Relaxed crystal structures

Mn3SiBi2 (P-6m2), relaxed in r2SCAN+rVV10:
{"group": "P-6m2", "cell": {"a": 3.99, "c": 9.315}, "sites": [["Mn", "1a", 0, 0, 0], ["Mn", "2h", "1/3", "2/3", 0.1366], ["Si", "1e", "2/3", "1/3", 0], ["Bi", "2g", 0, 0, 0.3057]]}

Mn3Si (I4/mmm), relaxed in r2SCAN+rVV10:
{"group": "I4/mmm", "cell": {"a": 3.681, "c": 7.031}, "sites": [["Si", "2a", 0, 0, 0], ["Mn", "2b", 0, 0, 0.5], ["Mn", "4d", 0, 0.5, 0.25]]}

Mn3SiBi2 (P-1), relaxed in r2SCAN+rVV10:
{"group": "P-1", "cell": {"a": 4.407, "b": 5.177, "c": 37.235, "alpha": 92.81, "beta": 84.26, "gamma": 89.98}, "sites": [["Si", "1a", 0, 0, 0], ["Mn", "1c", 0, 0.5, 0], ["Mn", "2i", 0.5, 0.2499, 0], ["Si", "2i", 0.3031, 0.52, 0.0562], ["Mn", "2i", 0.3045, 0.02, 0.0566], ["Mn", "2i", 0.8042, 0.77, 0.0567], ["Mn", "2i", 0.8042, 0.2701, 0.0566], ["Si", "2i", 0.6019, 0.04, 0.1133], ["Mn", "2i", 0.5959, 0.5398, 0.1129], ["Mn", "2i", 0.1, 0.2878, 0.113], ["Mn", "2i", 0.1003, 0.7923, 0.113], ["Si", "2i", -0.0894, 0.5599, 0.1675], ["Mn", "2i", -0.0871, 0.0614, 0.1726], ["Mn", "2i", 0.4133, 0.807, 0.1713], ["Mn", "2i", 0.4129, 0.3158, 0.1714], ["Bi", "2i", 0.1077, 0.5865, 0.2382], ["Bi", "2i", 0.5107, 0.0846, 0.2382], ["Bi", "2i", 0.8958, 0.224, 0.3286], ["Bi", "2i", 0.3966, 0.6248, 0.3282], ["Bi", "2i", 0.324, 0.7552, 0.4118], ["Bi", "2i", 0.824, 0.1638, 0.4117], ["Bi", "2i", 0.7493, 0.3021, 0.5004]]}

Mn3SiBi2 (Amm2), relaxed in r2SCAN+rVV10:
{"group": "Amm2", "cell": {"a": 3.721, "b": 3.721, "c": 111.415}, "sites": [["Mn", "2b", 0.5, 0, 0], ["Mn", "2a", 0, 0, 0.5], ["Mn", "2b", 0.5, 0, 0.0314], ["Mn", "2a", 0, 0, 0.5314], ["Mn", "2b", 0.5, 0, 0.0627], ["Mn", "2a", 0, 0, 0.5627], ["Mn", "2b", 0.5, 0, 0.0939], ["Mn", "2a", 0, 0, 0.5939], ["Mn", "2b", 0.5, 0, 0.1251], ["Mn", "2a", 0, 0, 0.6251], ["Mn", "2b", 0.5, 0, 0.1563], ["Mn", "2a", 0, 0, 0.6564], ["Mn", "2b", 0.5, 0, 0.1877], ["Mn", "2a", 0, 0, 0.6875], ["Si", "2a", 0, 0, 0.0159], ["Mn", "2b", 0.5, 0, 0.5158], ["Si", "2b", 0.5, 0, 0.547], ["Mn", "2a", 0, 0, 0.047], ["Si", "2a", 0, 0, 0.0783], ["Mn", "2b", 0.5, 0, 0.5783], ["Si", "2b", 0.5, 0, 0.6095], ["Mn", "2a", 0, 0, 0.1095], ["Si", "2a", 0, 0, 0.1408], ["Mn", "2b", 0.5, 0, 0.6408], ["Si", "2b", 0.5, 0, 0.6719], ["Mn", "2a", 0, 0, 0.1721], ["Si", "2a", 0, 0, 0.2022], ["Mn", "2b", 0.5, 0, 0.7047], ["Bi", "2a", 0, 0, 0.724], ["Bi", "2b", 0.5, 0, 0.2458], ["Bi", "2a", 0, 0, 0.7636], ["Bi", "2b", 0.5, 0, 0.2838], ["Bi", "2a", 0, 0, 0.8027], ["Bi", "2b", 0.5, 0, 0.3221], ["Bi", "2a", 0, 0, 0.8415], ["Bi", "2b", 0.5, 0, 0.3606], ["Bi", "2a", 0, 0, 0.8798], ["Bi", "2b", 0.5, 0, 0.3996], ["Bi", "2a", 0, 0, 0.918], ["Bi", "2b", 0.5, 0, 0.4396], ["Bi", "2a", 0, 0, 0.9565], ["Bi", "2b", 0.5, 0, 0.4808]]}

Mn3SiBi2 (P-1), relaxed in r2SCAN+rVV10:
{"group": "P-1", "cell": {"a": 4.294, "b": 5.154, "c": 43.928, "alpha": 93.25, "beta": 96.45, "gamma": 90.03}, "sites": [["Mn", "2i", 0.0292, 0.4171, 0.3125], ["Mn", "2i", 0.03, 0.9077, 0.313], ["Mn", "2i", 0.0939, 0.6846, 0.3645], ["Mn", "2i", 0.1546, 0.4566, 0.4164], ["Mn", "2i", 0.1547, 0.9628, 0.4164], ["Mn", "2i", 0.2113, 0.7337, 0.4663], ["Mn", "2i", 0.2712, 0.0117, 0.5185], ["Mn", "2i", 0.2712, 0.5063, 0.5185], ["Mn", "2i", 0.3277, 0.7829, 0.5683], ["Mn", "2i", 0.3884, 0.058, 0.6206], ["Mn", "2i", 0.3882, 0.5568, 0.6206], ["Mn", "2i", 0.448, 0.83, 0.6714], ["Si", "2i", 0.0965, 0.1859, 0.3661], ["Si", "2i", 0.2141, 0.2349, 0.4685], ["Si", "2i", 0.3307, 0.2841, 0.5706], ["Si", "2i", 0.4504, 0.331, 0.6716], ["Bi", "2i", 0.0426, 0.4688, 0.0363], ["Bi", "2i", 0.1262, 0.5824, 0.1122], ["Bi", "2i", 0.2118, 0.5223, 0.1834], ["Bi", "2i", 0.3684, 0.1381, 0.2649], ["Bi", "2i", 0.0868, 0.3576, 0.7459], ["Bi", "2i", 0.2883, 0.8892, 0.8163], ["Bi", "2i", 0.3715, 1.0027, 0.8867], ["Bi", "2i", 0.4591, 0.9413, 0.9642]]}
